Relaxed structures: R-3c AlF3(0001) on C2/c Ta2O5(100)

4 cells of AlF3(0001) on 3 of Ta2O5(100), with [11-20] along [010]; the film is strained by +0.9% and −0.5% in the plane and −0.3% along its normal. The learned potential PET-MAD placed the film on the substrate, for up to three pairs of terminations. DFT then relaxed up to 6 Å on each side of the interface, with the rest of the substrate held and the rest of the film rigid, and the same atoms of each slab alone.

The strained slab of R-3c AlF3(0001) alone (36 Al and 108 F atoms), relaxed in r2SCAN+rVV10:
144
Lattice="4.8378 0 0 0 16.5326 0 0 0 33.6" pbc="T T F"
F 0.025 6.548 7.046
F 0.026 14.813 7.048
F 2.393 3.367 7.272
F 2.376 11.624 7.269
F 2.979 0.788 7.678
F 2.978 9.048 7.684
Al 2.54 2.214 8.438
Al 2.536 10.476 8.438
Al 4.827 6.546 8.651
Al 4.829 14.812 8.653
F 3.84 5.37 9.444
F 1.497 6.213 9.434
F 3.842 13.636 9.447
F 1.498 14.477 9.435
F 1.389 1.307 9.491
F 1.389 9.565 9.491
F 3.929 2.227 9.573
F 4.367 7.914 9.579
F 3.924 10.489 9.574
F 4.369 16.179 9.581
F 1.918 3.68 9.652
F 1.92 11.947 9.652
Al 0.02 1.089 10.589
Al 2.408 5.077 10.563
Al 0.019 9.354 10.588
Al 2.41 13.342 10.565
F 3.407 0.774 11.614
F 3.417 4.07 11.638
F 0.959 4.937 11.621
F 2.895 6.537 11.559
F 0.992 8.21 11.605
F 3.404 9.042 11.611
F 3.417 12.333 11.64
F 0.961 13.202 11.622
F 2.9 14.803 11.56
F 0.991 16.475 11.607
F 0.527 2.422 11.657
F 0.521 10.685 11.662
Al 2.439 7.924 12.644
Al 2.439 16.19 12.644
Al 0.024 3.804 12.669
Al 0.024 12.07 12.671
F 1.946 1.048 13.697
F 3.891 2.694 13.696
F 1.477 3.535 13.695
F 4.365 5.181 13.697
F 1.472 6.827 13.696
F 3.896 7.668 13.695
F 1.946 9.314 13.697
F 3.891 10.96 13.696
F 1.477 11.801 13.695
F 4.365 13.447 13.697
F 1.472 15.093 13.696
F 3.896 15.935 13.695
Al 2.441 2.426 14.733
Al 0.022 6.559 14.733
Al 2.441 10.692 14.733
Al 0.022 14.825 14.733
F 3.406 1.312 15.768
F 0.992 2.159 15.774
F 2.937 3.806 15.769
F 0.987 5.445 15.768
F 3.411 6.293 15.774
F 0.518 7.939 15.769
F 3.406 9.579 15.768
F 0.992 10.426 15.774
F 2.937 12.073 15.769
F 0.987 13.712 15.768
F 3.411 14.559 15.774
F 0.518 16.206 15.769
Al 0.021 1.049 16.808
Al 2.44 5.182 16.808
Al 0.021 9.315 16.808
Al 2.44 13.448 16.808
F 1.477 0.78 17.844
F 4.365 2.425 17.846
F 1.472 4.071 17.846
F 3.896 4.913 17.844
F 1.946 6.558 17.846
F 3.891 8.205 17.846
F 1.477 9.046 17.844
F 4.365 10.692 17.846
F 1.472 12.338 17.846
F 3.896 13.179 17.844
F 1.946 14.825 17.846
F 3.891 16.471 17.846
Al 0.022 3.804 18.883
Al 2.441 7.937 18.883
Al 0.022 12.07 18.883
Al 2.441 16.203 18.883
F 2.937 1.051 19.918
F 0.987 2.69 19.917
F 3.411 3.537 19.923
F 0.518 5.184 19.918
F 3.406 6.823 19.917
F 0.992 7.67 19.923
F 2.937 9.317 19.918
F 0.987 10.956 19.917
F 3.411 11.803 19.923
F 0.518 13.45 19.918
F 3.406 15.089 19.917
F 0.992 15.937 19.923
Al 0.018 6.56 20.948
Al 0.018 14.826 20.948
Al 2.441 2.437 20.967
Al 2.441 10.703 20.967
F 1.486 1.31 22.001
F 3.891 2.139 21.997
F 3.928 5.425 22.005
F 1.469 6.311 21.983
F 4.339 7.933 21.97
F 1.486 9.577 22.001
F 3.891 10.405 21.997
F 3.928 13.692 22.005
F 1.469 14.578 21.983
F 4.339 16.2 21.97
F 1.979 3.822 22.061
F 1.979 12.088 22.061
Al 0.03 1.003 23.025
Al 0.03 9.269 23.025
Al 2.468 5.289 23.051
Al 2.468 13.556 23.051
F 0.504 2.443 24.046
F 2.928 6.679 23.997
F 0.504 10.709 24.046
F 2.928 14.945 23.997
F 3.476 0.811 24.102
F 0.955 8.162 24.086
F 3.476 9.077 24.102
F 0.955 16.428 24.086
F 3.37 4.147 24.192
F 1.032 4.985 24.157
F 3.37 12.413 24.192
F 1.032 13.251 24.157
Al 0.06 3.821 24.966
Al 0.06 12.088 24.966
Al 2.367 8.195 25.196
Al 2.367 16.461 25.196
F 1.931 1.346 25.976
F 1.931 9.613 25.976
F 2.695 7.11 26.396
F 2.695 15.377 26.396
F 0.048 3.827 26.571
F 0.048 12.094 26.571

The interface (36 Al, 108 F, 90 O and 36 Ta atoms), relaxed in r2SCAN+rVV10:
270
Lattice="4.8378 0 0 0 16.5326 0 0 0 53.76" pbc="T T F"
O 4.69 2.388 7.375
O 0.137 5.141 7.377
O 4.69 7.898 7.375
O 0.137 10.652 7.377
O 4.69 13.409 7.375
O 0.137 16.163 7.377
Ta 3.755 0.892 8.182
O 2.269 2.119 8.19
Ta 1.074 3.646 8.184
O 2.556 4.876 8.189
Ta 3.755 6.403 8.182
O 2.269 7.63 8.19
Ta 1.074 9.157 8.184
O 2.556 10.387 8.189
Ta 3.755 11.914 8.182
O 2.269 13.141 8.19
Ta 1.074 14.668 8.184
O 2.556 15.898 8.189
O 4.342 0.986 9.977
O 0.492 3.737 9.98
O 4.342 6.497 9.977
O 0.492 9.248 9.98
O 4.342 12.008 9.977
O 0.492 14.759 9.98
O 2.139 0.108 11.317
O 2.699 2.864 11.317
O 2.139 5.619 11.317
O 2.699 8.375 11.317
O 2.139 11.13 11.317
O 2.699 13.886 11.317
Ta 3.644 1.339 11.711
Ta 1.195 4.095 11.712
Ta 3.644 6.85 11.711
Ta 1.195 9.606 11.712
Ta 3.644 12.361 11.711
Ta 1.195 15.117 11.712
O 0.348 2.291 12.526
O 4.49 5.046 12.526
O 0.348 7.802 12.526
O 4.49 10.557 12.526
O 0.348 13.312 12.526
O 4.49 16.068 12.526
O 2.767 1.221 13.63
O 2.071 3.976 13.63
O 2.767 6.731 13.63
O 2.071 9.487 13.63
O 2.767 12.242 13.63
O 2.071 14.998 13.63
Ta 1.231 2.188 14.447
Ta 3.607 4.943 14.447
Ta 1.231 7.699 14.447
Ta 3.607 10.454 14.447
Ta 1.231 13.21 14.447
Ta 3.607 15.965 14.447
O 0.273 0.659 14.832
O 4.565 3.414 14.832
O 0.273 6.17 14.832
O 4.565 8.925 14.832
O 0.273 11.681 14.832
O 4.565 14.436 14.832
O 1.959 2.548 16.178
O 2.879 5.304 16.178
O 1.959 8.059 16.178
O 2.879 10.815 16.178
O 1.959 13.57 16.178
O 2.879 16.325 16.178
O 4.565 1.682 17.523
O 0.273 4.437 17.523
O 4.565 7.193 17.523
O 0.273 9.948 17.523
O 4.565 12.704 17.523
O 0.273 15.459 17.523
Ta 3.607 0.153 17.908
Ta 1.231 2.908 17.908
Ta 3.607 5.664 17.908
Ta 1.231 8.419 17.908
Ta 3.607 11.175 17.908
Ta 1.231 13.93 17.908
O 2.071 1.12 18.725
O 2.767 3.876 18.725
O 2.071 6.631 18.725
O 2.767 9.387 18.725
O 2.071 12.142 18.725
O 2.767 14.897 18.725
O 4.496 0.048 19.841
O 0.353 2.803 19.83
O 4.493 5.567 19.821
O 4.471 11.049 19.836
O 0.335 13.841 19.816
O 0.337 8.327 19.86
Ta 1.204 1.015 20.635
Ta 3.652 3.78 20.631
Ta 1.203 6.543 20.623
Ta 1.185 12.014 20.579
Ta 3.654 14.784 20.676
Ta 3.67 9.297 20.771
O 2.699 2.247 21.016
O 2.139 5.004 21.017
O 2.126 10.498 21.025
O 2.671 13.275 21.03
O 2.158 16.027 21.038
O 2.684 7.761 21.059
O 0.33 12.39 22.229
O 4.395 4.141 22.341
O 0.489 1.329 22.397
O 0.426 6.903 22.36
O 4.357 15.139 22.437
O 4.238 9.582 22.55
O 2.598 5.798 23.728
O 2.441 11.128 23.724
O 2.227 14.079 23.726
O 2.519 2.749 23.757
Ta 1.24 12.514 23.891
Ta 1.137 1.419 24.147
Ta 3.601 4.241 24.075
Ta 1.056 6.958 24.108
O 2.552 0.151 24.219
O 2.244 8.427 24.233
Ta 3.783 15.212 24.233
Ta 3.659 9.713 24.436
O 4.699 8.208 24.915
O 0.152 16.511 24.92
O 0.148 2.916 25.019
O 0.172 5.401 25.028
O 0.023 11.168 25.026
O 4.638 13.63 25.017
F 2.409 4.309 25.721
F 1.948 12.585 25.781
Al 0.701 4.109 26.366
Al 0.253 12.386 26.445
F 3.077 9.91 26.603
F 3.457 1.383 27.234
F 3.903 15.266 27.188
F 4.161 7.128 27.266
F 1.458 2.86 27.353
F 4.049 3.884 27.382
F 1.174 5.479 27.429
F 3.642 12.172 27.411
F 1.083 11.155 27.464
F 0.865 13.703 27.475
Al 2.681 10.848 28.199
Al 2.97 2.592 28.302
Al 0.164 14.972 28.449
Al 0.324 6.612 28.5
F 4.128 10.437 29.216
F 1.78 9.673 29.26
F 4.772 16.468 29.314
F 1.917 1.52 29.416
F 2.348 3.994 29.367
F 1.87 6.542 29.424
F 2.261 12.182 29.434
F 1.722 14.79 29.417
F 4.333 2.424 29.459
F 4.256 5.527 29.497
F 4.738 8.032 29.472
F 4.122 13.883 29.473
Al 0.439 1.275 30.425
Al 0.334 9.493 30.382
Al 2.755 5.329 30.467
Al 2.673 13.606 30.456
F 0.788 10.917 31.377
F 1.329 0.121 31.47
F 3.788 0.925 31.46
F 0.893 2.626 31.512
F 3.705 4.232 31.52
F 1.279 5.105 31.457
F 3.242 6.723 31.505
F 1.329 8.457 31.487
F 3.74 9.234 31.465
F 3.682 12.521 31.51
F 1.24 13.386 31.478
F 3.207 14.986 31.491
Al 0.341 3.994 32.521
Al 2.76 8.128 32.521
Al 0.341 12.261 32.521
Al 2.76 16.394 32.521
F 2.265 1.238 33.559
F 4.211 2.884 33.558
F 1.796 3.725 33.557
F 4.684 5.371 33.559
F 1.792 7.017 33.558
F 4.215 7.858 33.557
F 2.265 9.504 33.559
F 4.211 11.15 33.558
F 1.796 11.992 33.557
F 4.684 13.637 33.559
F 1.792 15.283 33.558
F 4.215 16.125 33.557
Al 2.761 2.616 34.595
Al 0.342 6.749 34.595
Al 2.761 10.883 34.595
Al 0.342 15.016 34.595
F 3.725 1.502 35.63
F 1.312 2.35 35.636
F 3.257 3.996 35.631
F 1.307 5.636 35.63
F 3.731 6.483 35.636
F 0.838 8.13 35.631
F 3.725 9.769 35.63
F 1.312 10.616 35.636
F 3.257 12.263 35.631
F 1.307 13.902 35.63
F 3.731 14.749 35.636
F 0.838 16.396 35.631
Al 0.341 1.239 36.67
Al 2.76 5.372 36.67
Al 0.341 9.505 36.67
Al 2.76 13.639 36.67
F 4.211 0.128 37.708
F 1.796 0.97 37.706
F 4.684 2.616 37.708
F 1.792 4.262 37.708
F 4.215 5.103 37.706
F 2.265 6.749 37.708
F 4.211 8.395 37.708
F 1.796 9.236 37.706
F 4.684 10.882 37.708
F 1.792 12.528 37.708
F 4.215 13.369 37.706
F 2.265 15.015 37.708
Al 0.342 3.994 38.745
Al 2.761 8.127 38.745
Al 0.342 12.26 38.745
Al 2.761 16.393 38.745
F 3.227 1.254 39.809
F 1.284 2.883 39.815
F 3.699 3.738 39.76
F 0.849 5.372 39.772
F 3.741 7.044 39.812
F 1.317 7.859 39.787
F 3.227 9.521 39.809
F 1.284 11.149 39.815
F 3.699 12.005 39.76
F 0.849 13.638 39.772
F 3.741 15.311 39.812
F 1.317 16.125 39.787
Al 2.739 2.652 40.834
Al 0.366 6.736 40.838
Al 2.739 10.918 40.834
Al 0.366 15.002 40.838
F 4.227 2.423 41.832
F 4.26 5.573 41.827
F 4.227 10.689 41.832
F 4.26 13.84 41.827
F 1.825 1.475 41.916
F 2.265 4.026 41.889
F 1.823 6.495 41.867
F 4.765 8.122 41.898
F 1.825 9.742 41.916
F 2.265 12.292 41.889
F 1.823 14.761 41.867
F 4.765 16.388 41.898
Al 0.293 1.306 42.839
Al 0.293 9.573 42.839
Al 2.823 5.449 42.941
Al 2.823 13.715 42.941
F 1.079 2.57 43.935
F 1.079 10.837 43.935
F 3.678 4.08 43.958
F 1.335 5.133 44
F 3.411 6.6 44.002
F 3.678 12.347 43.958
F 1.335 13.399 44
F 3.411 14.867 44.002
F 4.094 0.996 44.098
F 4.094 9.262 44.098
Al 0.361 3.932 44.736
Al 0.361 12.199 44.736
F 0.397 3.894 46.364
F 0.397 12.161 46.364

The strained slab of R-3c AlF3(0001) alone (36 Al and 108 F atoms), relaxed in r2SCAN+rVV10:
144
Lattice="4.8378 0 0 0 16.5326 0 0 0 34.56" pbc="T T F"
F 0.35 12.262 6.558
F 4.837 3.732 6.686
Al 0.268 12.203 8.169
Al 4.823 3.589 8.306
F 0.102 7.428 8.609
F 3.84 2.002 8.728
F 4.216 15.553 8.77
F 1.365 2.657 8.9
F 3.372 9.67 8.883
F 3.578 12.157 8.941
F 0.916 13.624 8.943
F 1.252 11.071 8.965
F 3.361 4.188 9.121
F 0.759 5.052 9.068
Al 2.768 2.682 9.996
Al 0.357 6.599 9.992
Al 2.771 10.77 9.972
Al 0.281 14.964 10.024
F 1.855 6.444 10.927
F 1.805 14.772 10.936
F 1.867 1.448 10.97
F 1.799 9.724 11.04
F 2.252 12.218 11.024
F 4.17 13.875 11.005
F 4.756 16.406 11.025
F 4.245 2.427 11.071
F 4.177 5.618 11.061
F 4.734 8.035 11.054
F 4.223 10.644 11.06
F 2.18 3.916 11.174
Al 0.337 9.469 12.042
Al 0.381 1.257 12.051
Al 2.733 5.358 12.094
Al 2.721 13.608 12.053
F 1.33 0.145 13.099
F 3.757 0.955 13.091
F 0.85 2.627 13.106
F 3.715 4.254 13.128
F 1.273 5.141 13.11
F 3.225 6.742 13.104
F 1.303 8.389 13.127
F 3.733 9.224 13.1
F 0.823 10.88 13.109
F 3.708 12.556 13.119
F 1.271 13.387 13.074
F 3.22 15.019 13.068
Al 0.343 4 14.146
Al 2.762 8.134 14.146
Al 0.343 12.267 14.146
Al 2.762 16.4 14.146
F 2.268 1.244 15.184
F 4.213 2.89 15.184
F 1.799 3.732 15.182
F 4.687 5.377 15.184
F 1.794 7.023 15.184
F 4.218 7.865 15.182
F 2.268 9.51 15.184
F 4.213 11.156 15.184
F 1.799 11.998 15.182
F 4.687 13.643 15.184
F 1.794 15.289 15.184
F 4.218 16.131 15.182
Al 2.763 2.622 16.221
Al 0.344 6.755 16.221
Al 2.763 10.889 16.221
Al 0.344 15.022 16.221
F 3.728 1.509 17.255
F 1.314 2.356 17.261
F 3.259 4.003 17.257
F 1.309 5.642 17.255
F 3.733 6.489 17.261
F 0.84 8.136 17.257
F 3.728 9.775 17.255
F 1.314 10.622 17.261
F 3.259 12.269 17.257
F 1.309 13.908 17.255
F 3.733 14.755 17.261
F 0.84 16.402 17.257
Al 0.343 1.245 18.296
Al 2.762 5.378 18.296
Al 0.343 9.511 18.296
Al 2.762 13.645 18.296
F 4.213 0.135 19.333
F 1.799 0.976 19.332
F 4.687 2.622 19.334
F 1.794 4.268 19.333
F 4.218 5.109 19.332
F 2.268 6.755 19.334
F 4.213 8.401 19.333
F 1.799 9.242 19.332
F 4.687 10.888 19.334
F 1.794 12.534 19.333
F 4.218 13.376 19.332
F 2.268 15.021 19.334
Al 0.344 4 20.37
Al 2.763 8.133 20.37
Al 0.344 12.266 20.37
Al 2.763 16.399 20.37
F 3.23 1.26 21.434
F 1.287 2.889 21.441
F 3.701 3.744 21.386
F 0.852 5.378 21.398
F 3.743 7.05 21.438
F 1.319 7.865 21.413
F 3.23 9.527 21.434
F 1.287 11.155 21.441
F 3.701 12.011 21.386
F 0.852 13.644 21.398
F 3.743 15.317 21.438
F 1.319 16.131 21.413
Al 2.741 2.658 22.459
Al 0.368 6.742 22.464
Al 2.741 10.924 22.459
Al 0.368 15.008 22.464
F 1.828 1.481 23.541
F 4.229 2.429 23.458
F 2.267 4.032 23.515
F 4.262 5.58 23.453
F 1.825 6.501 23.492
F 4.768 8.128 23.524
F 1.828 9.748 23.541
F 4.229 10.695 23.458
F 2.267 12.298 23.515
F 4.262 13.846 23.453
F 1.825 14.768 23.492
F 4.768 16.394 23.524
Al 0.295 1.312 24.465
Al 0.295 9.579 24.465
Al 2.825 5.455 24.566
Al 2.825 13.721 24.566
F 1.081 2.576 25.561
F 3.68 4.087 25.584
F 1.337 5.139 25.625
F 3.413 6.606 25.628
F 1.081 10.843 25.561
F 3.68 12.353 25.584
F 1.337 13.405 25.625
F 3.413 14.873 25.628
F 4.096 1.002 25.724
F 4.096 9.268 25.724
Al 0.364 3.938 26.362
Al 0.364 12.205 26.362
F 0.399 3.9 27.989
F 0.399 12.167 27.989
